Relaxed structures: GaAs/In0.25Al0.5Ga0.25As0.0625P0.9375 on GaAs(001)

Each layer is strained to the substrate's lattice, and an alloy is one quasirandom cell.

Bulk In0.25Al0.5Ga0.25As0.0625P0.9375, strained in its (001) plane (8 Al, 1 As, 4 Ga, 4 In and 15 P atoms), relaxed in r2SCAN+rVV10:
32
Lattice="7.9917 0 0 0 7.9917 0 0 0 10.9809" pbc="T T T"
Al 4.016 0.009 0.708
In 7.976 0.023 0.712
Al 4.014 3.991 0.696
Al 7.972 3.982 0.703
P 2.004 4.003 1.996
P 5.986 3.984 2.024
P 2.103 7.982 2.13
P 5.892 7.987 2.156
Al 2.058 2.041 3.364
Al 5.934 2.034 3.374
Al 2.016 5.945 3.402
Ga 5.978 5.938 3.411
P 4.004 2.109 4.721
As 7.983 2.084 4.687
P 0.001 5.898 4.718
P 3.995 5.888 4.743
In 4.017 0.014 6.153
Al 4.009 3.987 6.151
Ga 7.971 4.015 6.174
In 7.97 7.963 6.187
P 2.011 3.909 7.451
P 5.974 4.004 7.537
P 2.006 0.097 7.653
P 5.985 7.984 7.732
Al 2.013 2.055 8.944
Ga 5.982 2.046 8.951
In 2.022 5.944 8.959
Ga 5.972 5.947 8.965
P 0.003 2.113 10.238
P 3.998 2.015 10.322
P 7.895 5.891 10.323
P 4.094 5.986 10.406

A superlattice of the two layers (14 Al, 26 As, 29 Ga, 5 In and 22 P atoms), relaxed in r2SCAN:
96
Lattice="7.9917 0 0 0 7.9917 0 0 0 33.4249" pbc="T T T"
Ga 0.002 4.046 0.683
Ga 3.992 4.004 0.689
Ga 0.002 7.944 0.684
Ga 3.992 7.984 0.662
As 1.996 4.01 2.103
As 5.994 4.007 2.096
As 2.002 7.976 2.095
As 5.988 7.98 2.087
Ga 1.994 1.996 3.495
Ga 5.996 1.996 3.492
Ga 2.004 5.994 3.526
Ga 5.985 5.995 3.518
As 3.996 1.998 4.912
As 7.99 1.996 4.915
As 3.997 5.994 4.94
As 7.989 5.995 4.926
Ga 3.996 0.006 6.342
Ga 7.99 0.002 6.335
Ga 3.996 3.99 6.341
Ga 7.99 3.993 6.335
As 1.994 0.002 7.754
As 5.996 0.002 7.755
As 1.995 3.993 7.756
As 5.995 3.993 7.757
Ga 1.994 1.996 9.173
Ga 5.996 1.996 9.173
Ga 1.994 5.995 9.171
Ga 5.996 5.995 9.171
As 3.995 1.991 10.582
As 7.99 1.998 10.596
As 3.995 5.999 10.582
As 7.991 5.993 10.597
Ga 3.995 0 12.01
Ga 7.991 0.001 12.015
Ga 3.995 3.995 11.984
Ga 7.991 3.993 12.018
As 1.999 0.002 13.431
As 5.991 0.001 13.433
As 2.017 3.992 13.413
As 5.973 3.992 13.415
Ga 2.021 2.004 14.847
Ga 5.971 2.003 14.848
Ga 2.014 5.986 14.832
Ga 5.976 5.986 14.838
As 0.001 2.081 16.219
As 0.002 5.909 16.209
As 3.996 1.979 16.315
As 3.991 6.005 16.282
Al 0.003 4 17.709
Al 3.992 4.009 17.692
In 0.004 7.986 17.754
Al 3.991 7.969 17.756
P 2.007 4.005 19.03
P 5.984 4.007 19.012
P 2.101 7.974 19.196
P 5.892 7.965 19.175
Al 2.061 2.044 20.403
Al 5.933 2.039 20.368
Ga 5.977 5.933 20.45
Al 2.016 5.937 20.453
P 4.017 2.111 21.745
As 7.973 2.087 21.707
P 3.998 5.883 21.787
P 7.99 5.894 21.76
In 4.02 0.017 23.191
Al 4.014 3.981 23.188
Ga 7.97 4.01 23.209
In 7.969 7.97 23.221
P 2.012 3.904 24.485
P 5.977 4.002 24.574
P 2.006 0.097 24.695
P 5.988 7.985 24.777
Al 2.014 2.059 25.986
Ga 5.985 2.051 25.994
In 2.023 5.937 26.002
Ga 5.978 5.941 26.007
P 0.004 2.127 27.285
P 3.999 2.029 27.363
P 7.896 5.88 27.376
P 4.098 5.976 27.451
Al 4.02 0.015 28.708
In 7.974 0.03 28.72
Al 4.018 3.99 28.747
Al 7.969 3.981 28.759
P 2.007 4.002 30.057
P 5.984 3.982 30.101
P 2.109 7.989 30.116
P 5.889 0.014 30.157
Al 2.062 2.011 31.393
Al 5.931 2.01 31.439
Al 2.019 5.983 31.416
Ga 5.972 5.983 31.437
As 0.011 1.996 32.745
P 0.004 5.997 32.731
P 3.985 2.014 32.79
P 3.99 5.979 32.772
